Relaxed structures from a DFT study of interstitial Cu at the coherent twin boundary on (111) in GaSb (F-43m)

They can include metastable forms and reference structures, such as a clean host or a free molecule. Learned potentials proposed many of the starting structures, and made any amorphous part.

A guest at one site (CuGa120Sb120, charge +1), relaxed in r2SCAN:
241
Lattice="13.009 -7.5107 0 0 15.0215 0 0 0 35.4334" pbc="T T T"
Sb 6.505 -3.756 2.628
Sb 10.838 -3.748 2.619
Sb 0.001 0 2.627
Sb 4.346 -0.001 2.62
Sb 8.673 -0.001 2.637
Sb 10.836 3.748 2.62
Sb 2.172 3.763 2.62
Sb 6.504 3.754 2.628
Sb 0.001 7.511 2.628
Sb 4.337 7.51 2.637
Sb 8.664 7.509 2.62
Sb 2.174 11.258 2.62
Ga 8.678 -5.009 3.497
Ga 2.175 -1.255 3.476
Ga 6.507 -1.257 3.516
Ga 10.845 -1.249 3.516
Ga 0.001 2.51 3.477
Ga 4.333 2.501 3.497
Ga 8.669 2.504 3.517
Ga 2.166 6.262 3.516
Ga 6.504 6.254 3.517
Ga 10.836 6.256 3.476
Ga 0.001 10.019 3.497
Ga 4.342 10.015 3.517
Sb 0 2.581 6.143
Sb 10.776 6.221 6.143
Sb 2.234 13.73 6.142
Sb 8.657 -4.999 6.154
Sb 6.512 -1.252 6.174
Sb 10.838 -1.248 6.174
Sb 4.351 2.511 6.154
Sb 8.671 2.499 6.174
Sb 2.172 6.264 6.174
Sb 6.499 6.258 6.174
Sb 0 9.996 6.154
Sb 4.339 10.01 6.174
Cu 0.001 0 6.688
Ga 10.798 -6.232 7.089
Ga 4.4 -2.538 7.138
Ga 8.679 -2.502 7.08
Ga 6.505 1.247 7.08
Ga 2.212 1.277 7.089
Ga 10.837 1.255 7.08
Ga 4.332 5.009 7.08
Ga 8.613 4.972 7.138
Ga 0.002 5.08 7.138
Ga 2.174 8.767 7.08
Ga 6.505 8.757 7.08
Ga 0.002 12.467 7.09
Sb 8.673 -2.504 9.748
Sb 6.504 1.252 9.748
Sb 10.841 1.252 9.748
Sb 4.336 5.007 9.748
Sb 2.168 8.763 9.748
Sb 6.505 8.762 9.748
Sb 10.834 -6.255 9.756
Sb 4.341 -2.506 9.787
Sb 2.174 1.255 9.756
Sb 0 5.012 9.787
Sb 8.668 5.005 9.787
Sb 0 12.511 9.756
Ga 8.662 -5.002 10.648
Ga 2.164 -1.249 10.644
Ga 6.513 -1.246 10.65
Ga 10.831 -1.246 10.65
Ga -0.001 2.499 10.645
Ga 4.345 2.509 10.648
Ga 8.672 2.492 10.65
Ga 10.844 6.261 10.644
Ga -0.001 10.003 10.647
Ga 2.177 6.265 10.65
Ga 6.494 6.265 10.65
Ga 4.336 10.003 10.65
Sb 8.673 -5.006 13.293
Sb 2.167 -1.25 13.292
Sb 6.508 -1.25 13.296
Sb 10.839 -1.248 13.296
Sb 0.001 2.503 13.292
Sb 4.337 2.505 13.294
Sb 8.673 2.501 13.296
Sb 2.171 6.262 13.296
Sb 6.502 6.261 13.296
Sb 10.843 6.261 13.292
Sb 0 10.015 13.293
Sb 4.338 10.012 13.296
Ga 6.504 -3.754 14.177
Ga 10.84 -3.754 14.175
Ga 0 0.001 14.179
Ga 4.337 0 14.175
Ga 8.673 0.001 14.185
Ga 2.169 3.757 14.175
Ga 6.505 3.756 14.177
Ga 10.84 3.755 14.175
Ga 0 7.511 14.177
Ga 4.336 7.512 14.185
Ga 8.672 7.511 14.175
Ga 2.169 11.266 14.175
Sb 6.505 -3.754 16.827
Sb 10.842 -3.755 16.825
Sb 0 0.001 16.828
Sb 4.336 0.001 16.826
Sb 8.673 0.001 16.833
Sb 2.168 3.756 16.826
Sb 6.504 3.756 16.827
Sb 10.841 3.757 16.825
Sb 0 7.512 16.827
Sb 4.337 7.512 16.833
Sb 8.673 7.512 16.826
Sb 2.168 11.268 16.826
Ga 10.84 -6.258 17.709
Ga 4.336 -2.503 17.709
Ga 8.673 -2.504 17.711
Ga 2.168 1.253 17.71
Ga 6.503 1.253 17.711
Ga 10.841 1.254 17.711
Ga 0 5.008 17.709
Ga 4.335 5.007 17.711
Ga 8.672 5.008 17.709
Ga 2.167 8.764 17.711
Ga 6.505 8.764 17.711
Ga 0 12.518 17.709
Sb 10.841 -6.258 20.361
Sb 4.336 -2.503 20.361
Sb 8.673 -2.503 20.362
Sb 2.168 1.253 20.361
Sb 6.504 1.253 20.362
Sb 10.841 1.253 20.362
Sb 0 5.008 20.361
Sb 4.336 5.007 20.362
Sb 8.673 5.008 20.361
Sb 2.168 8.764 20.362
Sb 6.505 8.763 20.362
Sb 0 12.519 20.361
Ga 8.672 -5.007 21.244
Ga 2.167 -1.251 21.242
Ga 6.504 -1.252 21.242
Ga 10.84 -1.251 21.242
Ga -0.001 2.504 21.242
Ga 4.335 2.504 21.244
Ga 8.672 2.504 21.242
Ga 2.167 6.26 21.242
Ga 6.504 6.259 21.243
Ga 10.84 6.26 21.242
Ga -0.001 10.015 21.244
Ga 4.336 10.015 21.243
Sb 8.673 -5.007 23.895
Sb 2.168 -1.251 23.894
Sb 6.504 -1.251 23.894
Sb 10.841 -1.251 23.894
Sb 0 2.504 23.894
Sb 4.336 2.504 23.895
Sb 8.672 2.504 23.894
Sb 2.168 6.259 23.894
Sb 6.504 6.259 23.894
Sb 10.841 6.259 23.894
Sb 0 10.015 23.895
Sb 4.336 10.015 23.894
Ga 6.504 -3.755 24.779
Ga 10.84 -3.755 24.779
Ga -0.001 0 24.779
Ga 4.335 0 24.779
Ga 8.672 0 24.778
Ga 2.167 3.755 24.779
Ga 6.504 3.755 24.779
Ga 10.84 3.756 24.779
Ga -0.001 7.511 24.779
Ga 4.335 7.511 24.778
Ga 8.672 7.511 24.779
Ga 2.167 11.266 24.779
Sb 8.673 0 27.449
Sb 4.337 7.511 27.449
Sb 6.505 -3.755 27.451
Sb 10.841 -3.755 27.451
Sb 0 0 27.45
Sb 4.337 0 27.451
Sb 2.169 3.755 27.451
Sb 6.505 3.756 27.451
Sb 10.841 3.756 27.451
Sb 0 7.511 27.451
Sb 8.673 7.511 27.451
Sb 2.168 11.266 27.451
Ga 8.674 -5.007 28.335
Ga 2.169 -1.251 28.334
Ga 6.506 -1.251 28.333
Ga 10.842 -1.251 28.333
Ga 0.001 2.504 28.334
Ga 4.338 2.504 28.335
Ga 8.674 2.504 28.333
Ga 2.17 6.259 28.333
Ga 6.505 6.26 28.333
Ga 10.842 6.26 28.334
Ga 0.001 10.015 28.335
Ga 4.337 10.015 28.333
Sb 8.672 -5.007 30.988
Sb 2.168 -1.252 30.987
Sb 6.504 -1.252 30.986
Sb 10.84 -1.253 30.986
Sb 0 2.503 30.987
Sb 4.337 2.503 30.988
Sb 8.673 2.503 30.986
Sb 2.169 6.258 30.986
Sb 6.504 6.259 30.986
Sb 10.841 6.258 30.987
Sb 0 10.013 30.988
Sb 4.336 10.014 30.986
Ga 10.841 -6.259 31.865
Ga 4.337 -2.504 31.863
Ga 8.672 -2.503 31.865
Ga 2.169 1.252 31.865
Ga 6.506 1.252 31.865
Ga 10.841 1.25 31.865
Ga 0 5.008 31.863
Ga 4.338 5.008 31.865
Ga 8.672 5.007 31.863
Ga 2.169 8.761 31.865
Ga 6.503 8.762 31.865
Ga 0 12.518 31.865
Sb 10.839 -6.259 34.522
Sb 4.338 -2.505 34.52
Sb 8.671 -2.502 34.522
Sb 10.84 1.248 34.522
Sb 2.17 1.252 34.522
Sb 6.508 1.252 34.523
Sb 0 5.008 34.52
Sb 4.339 5.009 34.523
Sb 8.672 5.006 34.52
Sb 2.169 8.759 34.522
Sb 6.502 8.762 34.523
Sb 0 12.516 34.522
Ga 6.505 -3.756 35.402
Ga 10.84 -3.753 35.395
Ga 0.001 0 35.396
Ga 4.34 -0.001 35.395
Ga 8.673 0 35.41
Ga 2.17 3.758 35.395
Ga 6.505 3.755 35.403
Ga 10.84 3.753 35.396
Ga 0.001 7.51 35.403
Ga 4.337 7.511 35.41
Ga 8.67 7.51 35.396
Ga 2.171 11.263 35.395

A guest at one site (CuGa120Sb120, charge +1), relaxed in r2SCAN:
241
Lattice="13.009 -7.5107 0 0 15.0215 0 0 0 35.4334" pbc="T T T"
Sb 6.502 -3.754 2.629
Sb 10.84 -3.754 2.628
Sb 0 0 2.624
Sb 4.339 0 2.628
Sb 8.673 0 2.629
Sb 2.17 3.757 2.628
Sb 6.508 3.757 2.63
Sb 10.841 3.753 2.629
Sb 0 7.508 2.63
Sb 4.337 7.511 2.629
Sb 8.671 7.511 2.628
Sb 2.169 11.264 2.628
Ga 8.671 -5.006 3.503
Ga 2.169 -1.252 3.499
Ga 6.507 -1.251 3.511
Ga 10.84 -1.251 3.511
Ga 0.001 2.504 3.499
Ga 4.34 2.505 3.504
Ga 8.674 2.502 3.511
Ga 2.171 6.26 3.511
Ga 6.504 6.26 3.511
Ga 10.842 6.259 3.499
Ga 0.001 10.012 3.503
Ga 4.337 10.013 3.511
Sb 8.664 -5.003 6.161
Sb 2.171 -1.254 6.156
Sb 10.837 -1.251 6.168
Sb 6.508 -1.249 6.168
Sb 0.001 2.506 6.156
Sb 4.345 2.508 6.161
Sb 8.674 2.5 6.169
Sb 2.172 6.26 6.168
Sb 6.502 6.261 6.169
Sb 10.839 6.257 6.157
Sb 0 10.004 6.161
Sb 4.336 10.01 6.168
Ga 10.839 -6.257 7.018
Ga 4.339 -2.504 7.039
Ga 2.172 1.253 7.018
Ga 0.001 5.009 7.038
Ga 8.672 5.006 7.039
Ga 0.001 12.514 7.019
Ga 8.673 -2.505 7.058
Ga 6.505 1.253 7.058
Ga 10.843 1.252 7.059
Ga 4.338 5.006 7.058
Ga 2.168 8.763 7.058
Ga 6.506 8.764 7.058
Sb 10.774 -6.22 9.699
Sb 4.35 -2.512 9.714
Sb 8.669 -2.498 9.735
Sb 10.836 1.244 9.735
Sb 2.233 1.29 9.7
Sb 6.512 1.251 9.735
Sb 0 5.023 9.714
Sb 4.339 5.013 9.735
Sb 8.659 4.999 9.714
Sb 2.171 8.756 9.735
Sb 6.496 8.762 9.735
Sb 0 12.44 9.7
Cu 0 -0.001 10.235
Ga 13.007 -4.957 10.647
Ga 10.837 -1.258 10.64
Ga 6.501 -1.248 10.64
Ga 8.678 2.503 10.64
Ga 10.797 6.233 10.647
Ga 2.17 6.254 10.64
Ga 6.506 6.263 10.64
Ga 4.329 10.014 10.64
Ga 2.211 13.743 10.647
Ga 13.007 2.427 10.694
Ga 4.401 2.54 10.694
Ga 8.606 10.051 10.695
Sb 8.672 -5.007 13.326
Sb 2.172 -1.254 13.297
Sb 6.507 -1.253 13.288
Sb 10.841 -1.249 13.288
Sb 0 2.507 13.297
Sb 4.337 2.504 13.326
Sb 8.671 2.502 13.288
Sb 2.168 6.262 13.288
Sb 6.503 6.258 13.288
Sb 10.838 6.257 13.297
Sb 0 10.013 13.326
Sb 4.339 10.013 13.288
Ga 6.496 -3.751 14.187
Ga 10.843 -3.745 14.186
Ga 0 0 14.176
Ga 4.344 -0.008 14.186
Ga 8.672 0 14.178
Ga 2.165 3.766 14.186
Ga 6.513 3.76 14.187
Ga 10.83 3.752 14.186
Ga 0 7.501 14.188
Ga 4.336 7.51 14.178
Ga 8.665 7.503 14.186
Ga 2.178 11.263 14.186
Sb 6.503 -3.754 16.836
Sb 10.843 -3.754 16.835
Sb 0 0 16.828
Sb 4.337 -0.002 16.835
Sb 8.673 0 16.828
Sb 2.166 3.757 16.835
Sb 6.507 3.757 16.836
Sb 10.839 3.756 16.835
Sb 0 7.508 16.836
Sb 4.336 7.511 16.828
Sb 8.672 7.508 16.835
Sb 2.17 11.267 16.835
Ga 10.84 -6.259 17.714
Ga 4.336 -2.504 17.724
Ga 8.672 -2.502 17.716
Ga 2.168 1.252 17.714
Ga 6.505 1.251 17.716
Ga 10.839 1.251 17.716
Ga 0 5.007 17.724
Ga 4.336 5.008 17.716
Ga 8.672 5.007 17.724
Ga 2.169 8.761 17.716
Ga 6.503 8.762 17.716
Ga 0 12.517 17.714
Sb 10.841 -6.259 20.365
Sb 4.336 -2.503 20.372
Sb 8.673 -2.503 20.366
Sb 2.168 1.252 20.365
Sb 6.505 1.252 20.366
Sb 10.84 1.252 20.366
Sb 0 5.007 20.372
Sb 4.336 5.008 20.366
Sb 8.673 5.007 20.372
Sb 2.169 8.763 20.366
Sb 6.504 8.762 20.366
Sb 0 12.519 20.366
Ga 8.672 -5.007 21.248
Ga 4.336 2.503 21.248
Ga -0.001 10.014 21.248
Ga 2.167 -1.251 21.25
Ga 6.505 -1.252 21.25
Ga 10.84 -1.251 21.251
Ga 0 2.503 21.25
Ga 8.672 2.502 21.251
Ga 2.168 6.259 21.251
Ga 6.503 6.259 21.251
Ga 10.841 6.259 21.25
Ga 4.336 10.013 21.251
Sb 8.673 -5.007 23.898
Sb 2.168 -1.251 23.9
Sb 6.505 -1.251 23.9
Sb 10.841 -1.251 23.9
Sb 0 2.503 23.9
Sb 4.336 2.504 23.898
Sb 8.673 2.503 23.9
Sb 2.169 6.26 23.9
Sb 6.504 6.259 23.9
Sb 10.841 6.26 23.9
Sb 0 10.015 23.898
Sb 4.337 10.014 23.9
Ga 6.504 -3.756 24.785
Ga 10.84 -3.756 24.785
Ga -0.001 0 24.787
Ga 4.336 0 24.785
Ga 8.672 0 24.787
Ga 2.168 3.755 24.785
Ga 6.504 3.755 24.785
Ga 10.84 3.755 24.785
Ga -0.001 7.511 24.785
Ga 4.336 7.511 24.787
Ga 8.672 7.511 24.785
Ga 2.168 11.266 24.785
Sb 6.505 -3.755 27.455
Sb 10.842 -3.755 27.455
Sb 0.001 0.001 27.456
Sb 4.337 0.001 27.455
Sb 8.673 0.001 27.457
Sb 2.169 3.756 27.455
Sb 6.505 3.756 27.455
Sb 10.842 3.756 27.455
Sb 0.001 7.511 27.455
Sb 4.337 7.511 27.456
Sb 8.674 7.511 27.455
Sb 2.169 11.267 27.455
Ga 8.674 -5.006 28.34
Ga 2.17 -1.251 28.34
Ga 6.506 -1.251 28.34
Ga 10.842 -1.251 28.34
Ga 0.001 2.505 28.34
Ga 4.338 2.505 28.34
Ga 8.674 2.505 28.34
Ga 2.169 6.26 28.34
Ga 6.506 6.26 28.34
Ga 10.842 6.26 28.34
Ga 0.001 10.015 28.34
Ga 4.338 10.015 28.34
Sb 8.673 -5.007 30.991
Sb 2.168 -1.252 30.991
Sb 6.504 -1.252 30.991
Sb 10.841 -1.252 30.991
Sb 0 2.504 30.991
Sb 4.337 2.504 30.991
Sb 8.673 2.504 30.991
Sb 2.168 6.259 30.991
Sb 6.505 6.259 30.991
Sb 10.841 6.259 30.991
Sb 0 10.014 30.991
Sb 4.336 10.015 30.991
Ga 10.841 -6.258 31.87
Ga 4.337 -2.503 31.87
Ga 8.673 -2.503 31.87
Ga 2.169 1.252 31.87
Ga 6.505 1.252 31.87
Ga 10.842 1.252 31.87
Ga 0.001 5.008 31.87
Ga 4.337 5.008 31.87
Ga 8.673 5.008 31.87
Ga 2.169 8.763 31.87
Ga 6.505 8.763 31.87
Ga 0.001 12.518 31.87
Sb 10.84 -6.258 34.526
Sb 4.336 -2.503 34.526
Sb 8.672 -2.503 34.526
Sb 2.169 1.252 34.526
Sb 6.505 1.252 34.526
Sb 10.841 1.251 34.526
Sb 0 5.007 34.526
Sb 4.338 5.007 34.526
Sb 8.673 5.007 34.526
Sb 2.168 8.762 34.526
Sb 6.504 8.763 34.526
Sb 0 12.517 34.526
Ga 6.504 -3.755 35.405
Ga 10.841 -3.754 35.405
Ga 0.001 0 35.401
Ga 4.338 0.001 35.405
Ga 8.674 0 35.405
Ga 2.17 3.756 35.405
Ga 6.506 3.756 35.406
Ga 10.841 3.755 35.405
Ga 0.001 7.51 35.406
Ga 4.337 7.511 35.405
Ga 8.673 7.511 35.405
Ga 2.169 11.266 35.405

A guest at one site (CuGa120Sb120, charge +1), relaxed in r2SCAN:
241
Lattice="13.009 -7.5107 0 0 15.0215 0 0 0 35.4334" pbc="T T T"
Sb 6.508 -3.756 2.631
Sb 10.825 -3.724 2.636
Sb 4.343 -0.008 2.631
Sb 8.673 0.006 2.633
Sb 2.169 3.812 2.578
Sb 6.521 3.788 2.635
Sb 10.838 3.755 2.63
Sb -0.001 7.53 2.634
Sb 4.339 7.53 2.634
Sb 8.673 7.517 2.633
Sb 13.004 7.503 2.631
Sb 2.168 11.274 2.636
Ga 8.674 -5.006 3.526
Ga 12.963 -5.01 3.497
Ga 6.516 -1.256 3.516
Ga 2.169 -1.246 3.525
Ga 10.846 -1.224 3.535
Ga 4.386 2.501 3.495
Ga 8.674 2.504 3.526
Ga 2.17 6.302 3.532
Ga 6.501 6.288 3.535
Ga 10.831 6.254 3.515
Ga 0 10.029 3.527
Ga 4.338 10.029 3.527
Cu 2.169 2.447 4.836
Sb 8.673 -5.006 6.178
Sb 12.941 -4.989 6.226
Sb 6.507 -1.295 6.168
Sb 10.835 -1.236 6.185
Sb 4.406 2.523 6.225
Sb 8.673 2.504 6.178
Sb 10.839 6.216 6.167
Sb 2.168 6.259 6.181
Sb 6.511 6.275 6.185
Sb 0.003 10.012 6.179
Sb 4.334 10.011 6.179
Sb 2.168 13.761 6.18
Ga 8.687 -2.509 7.086
Ga 13.003 -2.466 7.093
Ga 2.17 1.225 7.119
Ga 6.568 1.176 7.092
Ga 10.843 1.263 7.082
Ga 4.344 5.046 7.093
Ga 8.661 5.001 7.085
Ga 10.78 8.687 7.092
Ga 2.169 8.765 7.079
Ga 6.504 8.774 7.082
Ga 0.005 12.507 7.084
Ga 4.333 12.507 7.084
Sb 4.337 -2.5 9.749
Sb 10.841 1.261 9.749
Sb 2.168 8.768 9.747
Sb 6.503 8.772 9.749
Sb -0.001 12.522 9.749
Sb 8.674 -2.498 9.751
Sb 13.007 -2.486 9.757
Sb 2.168 1.271 9.772
Sb 6.506 1.251 9.755
Sb 4.338 5.025 9.757
Sb 8.671 5.013 9.751
Sb 10.838 8.762 9.755
Ga 8.669 -5.001 10.64
Ga 12.998 -4.989 10.639
Ga 2.167 -1.252 10.635
Ga 6.503 -1.253 10.644
Ga 10.835 -1.239 10.644
Ga 4.345 2.521 10.639
Ga 8.674 2.51 10.64
Ga 2.167 6.271 10.647
Ga 6.509 6.272 10.644
Ga 10.84 6.258 10.644
Ga 0.001 10.018 10.64
Ga 4.333 10.018 10.64
Sb 8.674 -5.003 13.288
Sb 13.007 -5.002 13.288
Sb 2.168 -1.245 13.285
Sb 6.505 -1.249 13.291
Sb 10.84 -1.245 13.291
Sb 4.339 2.509 13.287
Sb 8.672 2.507 13.288
Sb 2.168 6.265 13.293
Sb 6.506 6.266 13.29
Sb 10.841 6.261 13.29
Sb 0.001 10.019 13.287
Sb 4.336 10.019 13.287
Ga 6.504 -3.754 14.172
Ga 10.839 -3.749 14.173
Ga -0.001 0.004 14.17
Ga 4.337 0.004 14.17
Ga 8.671 0.004 14.174
Ga 2.168 3.76 14.17
Ga 6.506 3.762 14.172
Ga 10.841 3.757 14.172
Ga -0.001 7.516 14.174
Ga 4.337 7.516 14.174
Ga 8.674 7.515 14.174
Ga 2.168 11.271 14.169
Sb 6.504 -3.754 16.823
Sb 10.841 -3.752 16.824
Sb 0 0.003 16.822
Sb 4.336 0.003 16.822
Sb 8.671 0.003 16.825
Sb 2.168 3.757 16.822
Sb 6.504 3.758 16.824
Sb 10.841 3.757 16.823
Sb 0 7.514 16.825
Sb 4.336 7.514 16.824
Sb 8.673 7.513 16.824
Sb 2.168 11.27 16.821
Ga 10.841 -6.256 17.706
Ga 4.336 -2.501 17.705
Ga 8.671 -2.502 17.706
Ga 2.167 1.254 17.706
Ga 6.503 1.254 17.706
Ga 10.839 1.254 17.707
Ga 0 5.009 17.706
Ga 4.335 5.009 17.706
Ga 8.672 5.009 17.706
Ga 2.168 8.766 17.705
Ga 6.504 8.764 17.707
Ga -0.001 12.52 17.705
Sb 10.841 -6.258 20.359
Sb 4.336 -2.503 20.358
Sb 8.672 -2.503 20.359
Sb 2.168 1.253 20.359
Sb 6.503 1.253 20.359
Sb 10.84 1.252 20.359
Sb 0 5.008 20.359
Sb 4.336 5.008 20.358
Sb 8.673 5.008 20.359
Sb 2.168 8.764 20.358
Sb 6.505 8.763 20.359
Sb 0 12.519 20.358
Ga 8.672 -5.007 21.24
Ga 2.167 -1.252 21.24
Ga 6.503 -1.251 21.24
Ga 10.84 -1.252 21.24
Ga -0.001 2.504 21.241
Ga 4.335 2.504 21.241
Ga 8.671 2.504 21.24
Ga 2.167 6.26 21.239
Ga 6.504 6.259 21.24
Ga 10.84 6.259 21.24
Ga -0.001 10.015 21.239
Ga 4.336 10.015 21.239
Sb 8.672 -5.008 23.892
Sb 2.168 -1.253 23.892
Sb 6.504 -1.252 23.892
Sb 10.84 -1.253 23.892
Sb 0 2.503 23.893
Sb 4.336 2.503 23.893
Sb 8.672 2.503 23.892
Sb 2.168 6.258 23.892
Sb 6.504 6.258 23.892
Sb 10.841 6.258 23.892
Sb -0.001 10.013 23.891
Sb 4.337 10.013 23.891
Ga 10.84 -3.757 24.777
Ga 4.335 -0.001 24.777
Ga 8.672 -0.001 24.777
Ga 2.167 3.755 24.778
Ga 6.504 3.754 24.777
Ga 10.84 3.754 24.777
Ga -0.001 7.509 24.777
Ga 4.336 7.509 24.776
Ga 8.672 7.509 24.777
Ga 2.167 11.264 24.775
Ga 6.504 11.265 24.777
Ga -0.001 15.02 24.777
Sb 6.505 3.753 27.45
Sb 0 7.509 27.45
Sb 4.337 7.509 27.449
Sb 2.168 11.262 27.447
Sb 6.505 -3.757 27.45
Sb 10.841 -3.758 27.45
Sb 4.337 -0.002 27.45
Sb 8.673 -0.002 27.451
Sb 2.169 3.754 27.451
Sb 10.841 3.754 27.45
Sb 8.673 7.509 27.45
Sb 0 15.019 27.45
Ga 8.673 -5.009 28.334
Ga 6.506 -1.253 28.335
Ga 10.842 -1.254 28.333
Ga 0.001 2.502 28.333
Ga 4.338 2.502 28.333
Ga 8.674 2.502 28.334
Ga 2.169 6.258 28.333
Ga 6.505 6.257 28.333
Ga 10.841 6.258 28.335
Ga 0.001 10.013 28.333
Ga 4.338 10.013 28.333
Ga 2.169 13.766 28.33
Sb 6.506 -1.254 30.989
Sb 10.84 -1.255 30.987
Sb -0.001 2.501 30.988
Sb 4.338 2.5 30.988
Sb 8.673 2.501 30.988
Sb 2.168 6.259 30.987
Sb 6.505 6.256 30.987
Sb 10.84 6.256 30.989
Sb -0.001 10.012 30.987
Sb 4.337 10.012 30.986
Sb 8.672 10.012 30.988
Sb 2.168 13.76 30.982
Ga 8.674 -2.507 31.869
Ga 2.169 1.243 31.852
Ga 6.507 1.25 31.867
Ga 10.842 1.248 31.866
Ga 0.001 5.006 31.864
Ga 4.336 5.006 31.863
Ga 8.672 5.004 31.869
Ga 2.169 8.763 31.867
Ga 6.504 8.759 31.866
Ga 10.84 8.76 31.867
Ga -0.001 12.515 31.866
Ga 4.338 12.515 31.867
Sb 8.673 -2.508 34.528
Sb 13.005 -2.502 34.525
Sb 2.168 1.21 34.511
Sb 6.509 1.248 34.526
Sb 10.842 1.245 34.524
Sb 4.342 5.009 34.524
Sb 8.674 5.003 34.527
Sb 13.006 4.998 34.525
Sb 2.168 8.765 34.525
Sb 6.504 8.756 34.523
Sb 10.837 8.759 34.526
Sb 4.34 12.508 34.525
Ga 2.17 3.718 35.322
Ga 10.842 -3.76 35.407
Ga 4.349 -0.011 35.405
Ga 8.677 -0.005 35.409
Ga 10.84 3.747 35.408
Ga 6.505 3.75 35.406
Ga 0.005 7.514 35.411
Ga 4.333 7.515 35.41
Ga 8.67 7.506 35.409
Ga 12.998 7.499 35.405
Ga 2.169 11.268 35.412
Ga 6.507 11.258 35.408
